Relaxed crystal structures

Cu2HgSiTe3Se (Cm), relaxed in r2SCAN:
{"group": "Cm", "cell": {"a": 8.555, "b": 8.579, "c": 7.158, "beta": 126.04}, "sites": [["Cu", "4b", 0, 0.2366, 0], ["Hg", "2a", 0.5064, 0, 0.4917], ["Si", "2a", 0.0086, 0, 0.4752], ["Te", "2a", 0.6392, 0, 0.2095], ["Te", "4b", 0.133, 0.2269, 0.7584], ["Se", "2a", 0.1013, 0, 0.2294]]}

BaAu2SiSe4 (I222), relaxed in r2SCAN:
{"group": "I222", "cell": {"a": 6.611, "b": 8.085, "c": 8.332}, "sites": [["Ba", "2a", 0, 0, 0], ["Au", "4j", 0, 0.5, 0.1753], ["Si", "2c", 0, 0, 0.5], ["Se", "8k", 0.1927, 0.1694, 0.6604]]}
